Relaxed crystal structures

Mn2RuGe (I-4m2), relaxed in r2SCAN:
{"group": "I-4m2", "cell": {"a": 3.812, "c": 7.498}, "sites": [["Mn", "2a", 0, 0, 0], ["Mn", "2c", 0, 0.5, 0.25], ["Ru", "2b", 0, 0, 0.5], ["Ge", "2d", 0, 0.5, 0.75]]}

Mn2RuSi (I-4m2), relaxed in r2SCAN:
{"group": "I-4m2", "cell": {"a": 3.768, "c": 7.278}, "sites": [["Mn", "2a", 0, 0, 0], ["Mn", "2c", 0, 0.5, 0.25], ["Ru", "2b", 0, 0, 0.5], ["Si", "2d", 0, 0.5, 0.75]]}

Tc2FeSi (Pmn21), relaxed in r2SCAN:
{"group": "Pmn2_1", "cell": {"a": 4.332, "b": 4.649, "c": 5.179}, "sites": [["Tc", "2a", 0, 0.1443, 0], ["Tc", "2a", 0, 0.6708, 0.2334], ["Fe", "2a", 0, 0.6519, 0.7215], ["Si", "2a", 0, 0.1756, 0.4892]]}

Tc2FeSi (Fm-3m), relaxed in r2SCAN:
{"group": "Fm-3m", "cell": {"a": 5.9}, "sites": [["Tc", "8c", 0.25, 0.25, 0.25], ["Fe", "4a", 0, 0, 0], ["Si", "4b", 0.5, 0.5, 0.5]]}
